Relaxed crystal structures

Fe3Sn2 (R-3m), relaxed in r2SCAN+rVV10:
{"group": "R-3m", "cell": {"a": 5.315, "c": 19.768}, "sites": [["Fe", "18h", 0.1603, 0.8397, 0.4476], ["Sn", "6c", 0, 0, 0.1027], ["Sn", "6c", 0, 0, 0.3303]]}

Mn3N (P6322), relaxed in r2SCAN+rVV10:
{"group": "P6_322", "cell": {"a": 4.871, "c": 4.519}, "sites": [["Mn", "6g", 0.3315, 0, 0], ["N", "2c", "1/3", "2/3", 0.25]]}

Mn3Ni5 (Cmmm), relaxed in r2SCAN+rVV10:
{"group": "Cmmm", "cell": {"a": 7.099, "b": 7.185, "c": 3.56}, "sites": [["Mn", "2a", 0, 0, 0], ["Mn", "4j", 0, 0.2569, 0.5], ["Ni", "2b", 0.5, 0, 0], ["Ni", "4e", 0.25, 0.25, 0], ["Ni", "4h", 0.2514, 0, 0.5]]}

FeIr5 (Cmmm), relaxed in r2SCAN+rVV10:
{"group": "Cmmm", "cell": {"a": 3.809, "b": 11.439, "c": 3.799}, "sites": [["Fe", "2a", 0, 0, 0], ["Ir", "2c", 0.5, 0, 0.5], ["Ir", "4i", 0, 0.3335, 0], ["Ir", "4j", 0, 0.1653, 0.5]]}

FePt5 (Cmmm), relaxed in r2SCAN+rVV10:
{"group": "Cmmm", "cell": {"a": 3.873, "b": 11.651, "c": 3.916}, "sites": [["Fe", "2a", 0, 0, 0], ["Pt", "2c", 0.5, 0, 0.5], ["Pt", "4i", 0, 0.3402, 0], ["Pt", "4j", 0, 0.1645, 0.5]]}

NiSn4 (Ccce), no spin, relaxed in r2SCAN+rVV10:
{"group": "Ccce", "origin": 2, "cell": {"a": 6.23, "b": 11.571, "c": 6.212}, "sites": [["Ni", "4a", 0, 0.25, 0.25], ["Sn", "16i", 0.3177, 0.1252, 0.0688]]}
